Relaxed crystal structures

La2Pt3P (Fmmm), relaxed in r2SCAN:
{"group": "Fmmm", "cell": {"a": 8.139, "b": 8.664, "c": 15.043}, "sites": [["La", "8f", 0.25, 0.25, 0.25], ["La", "8g", 0.2391, 0, 0], ["Pt", "8i", 0, 0, 0.1763], ["Pt", "16m", 0, 0.2357, 0.4123], ["P", "8i", 0, 0, 0.3342]]}

La2Pt3P (R-3m), relaxed in r2SCAN:
{"group": "R-3m", "cell": {"a": 5.593, "c": 12.896}, "sites": [["La", "6c", 0, 0, 0.3797], ["Pt", "9d", 0.5, 0, 0.5], ["P", "3a", 0, 0, 0]]}

W2Fe3P (P63/mmc), relaxed in r2SCAN:
{"group": "P6_3/mmc", "cell": {"a": 4.742, "c": 7.667}, "sites": [["W", "4f", "1/3", "2/3", 0.0607], ["Fe", "6h", 0.8315, 0.663, 0.25], ["P", "2a", 0, 0, 0]]}

W2Fe3P (P63/mmc), relaxed in PBEsol:
{"group": "P6_3/mmc", "cell": {"a": 4.716, "c": 7.273}, "sites": [["W", "4f", "1/3", "2/3", 0.0634], ["Fe", "6h", 0.831, 0.662, 0.25], ["P", "2a", 0, 0, 0]]}

W2Co3P (P63/mmc), relaxed in r2SCAN:
{"group": "P6_3/mmc", "cell": {"a": 4.708, "c": 7.249}, "sites": [["W", "4f", "1/3", "2/3", 0.0654], ["Co", "6h", 0.8317, 0.6634, 0.25], ["P", "2a", 0, 0, 0]]}

Mo2As3P (Cm), relaxed in r2SCAN:
{"group": "Cm", "cell": {"a": 8.931, "b": 3.292, "c": 7.675, "beta": 119.76}, "sites": [["Mo", "2a", 0, 0, 0], ["Mo", "2a", 0.3173, 0, 0.417], ["As", "2a", 0.0281, 0, 0.6832], ["As", "2a", 0.5628, 0, 0.3165], ["As", "2a", 0.7567, 0, 0.1045], ["P", "2a", 0.3127, 0, 0.7395]]}

Mo2As3P (Cm), relaxed in PBEsol:
{"group": "Cm", "cell": {"a": 8.896, "b": 3.244, "c": 7.625, "beta": 119.67}, "sites": [["Mo", "2a", 0, 0, 0], ["Mo", "2a", 0.3159, 0, 0.4153], ["As", "2a", 0.028, 0, 0.6824], ["As", "2a", 0.5617, 0, 0.3183], ["As", "2a", 0.7566, 0, 0.1011], ["P", "2a", 0.3135, 0, 0.7385]]}

Nd3PS2 (Immm), relaxed in r2SCAN:
{"group": "Immm", "cell": {"a": 4.105, "b": 5.798, "c": 12.35}, "sites": [["Nd", "2a", 0, 0, 0], ["Nd", "4i", 0, 0, 0.3381], ["P", "2d", 0.5, 0, 0.5], ["S", "4j", 0.5, 0, 0.1672]]}

Nd2Pt3P (Fmmm), relaxed in r2SCAN:
{"group": "Fmmm", "cell": {"a": 7.948, "b": 8.603, "c": 14.898}, "sites": [["Nd", "8f", 0.25, 0.25, 0.25], ["Nd", "8g", 0.2368, 0, 0], ["Pt", "8i", 0, 0, 0.1761], ["Pt", "16m", 0, 0.2351, 0.4121], ["P", "8i", 0, 0, 0.3341]]}
